Relaxed structures: Fm-3m Al(100) on Cmcm ScSi(010)

13 cells of Al(100) on 7 of ScSi(010), with [012] along [201]; the film is strained by +0.8% and −1.4% in the plane and +0.5% along its normal. The learned potential PET-MAD placed the film on the substrate, for up to three pairs of terminations. DFT then relaxed up to 6 Å on each side of the interface, with the rest of the substrate held and the rest of the film rigid, and the same atoms of each slab alone.

The strained slab of Fm-3m Al(100) alone (Al78), relaxed in r2SCAN+rVV10:
78
Lattice="3.6629 7.972 0 -10.9886 3.986 0 0 0 24" pbc="T T F"
Al 0.494 1.804 6.977
Al -2.323 2.111 6.977
Al -5.141 2.417 6.977
Al 0.776 4.564 6.977
Al -2.042 4.87 6.977
Al -4.859 5.177 6.977
Al -7.677 5.484 6.977
Al 1.058 7.323 6.977
Al -1.76 7.63 6.977
Al -4.577 7.936 6.977
Al -7.395 8.243 6.977
Al -4.296 10.696 6.977
Al -7.113 11.003 6.977
Al -1.055 0.578 8.999
Al -0.773 3.337 8.999
Al -3.591 3.644 8.999
Al -6.409 3.95 8.999
Al -9.226 4.257 8.999
Al 2.326 5.79 8.999
Al -0.492 6.097 8.999
Al -3.309 6.403 8.999
Al -6.127 6.71 8.999
Al -8.944 7.017 8.999
Al -0.21 8.856 8.999
Al -3.028 9.163 8.999
Al -5.845 9.47 8.999
Al 0.494 1.805 11.012
Al -2.323 2.111 11.012
Al -5.141 2.418 11.012
Al 0.776 4.564 11.012
Al -2.041 4.871 11.012
Al -4.859 5.177 11.012
Al -7.677 5.484 11.012
Al 1.058 7.324 11.012
Al -1.76 7.63 11.012
Al -4.577 7.937 11.012
Al -7.395 8.244 11.012
Al -4.296 10.697 11.012
Al -7.113 11.003 11.012
Al -1.055 0.579 13.012
Al -0.773 3.338 13.012
Al -3.591 3.645 13.012
Al -6.409 3.951 13.012
Al -9.226 4.258 13.012
Al 2.326 5.791 13.012
Al -0.492 6.098 13.012
Al -3.309 6.404 13.012
Al -6.127 6.711 13.012
Al -8.944 7.017 13.012
Al -0.21 8.857 13.012
Al -3.028 9.164 13.012
Al -5.845 9.47 13.012
Al 0.494 1.803 15.031
Al -2.324 2.11 15.031
Al -5.142 2.417 15.031
Al 0.775 4.563 15.031
Al -2.042 4.869 15.031
Al -4.86 5.176 15.031
Al -7.677 5.483 15.031
Al 1.057 7.322 15.031
Al -1.76 7.629 15.031
Al -4.578 7.936 15.031
Al -7.396 8.242 15.031
Al -4.296 10.695 15.031
Al -7.114 11.002 15.031
Al -1.056 0.576 17.065
Al -0.774 3.335 17.065
Al -3.591 3.642 17.065
Al -6.409 3.948 17.065
Al -9.227 4.255 17.065
Al 2.325 5.788 17.065
Al -0.492 6.095 17.065
Al -3.31 6.401 17.065
Al -6.127 6.708 17.065
Al -8.945 7.014 17.065
Al -0.21 8.854 17.065
Al -3.028 9.161 17.065
Al -5.846 9.467 17.065
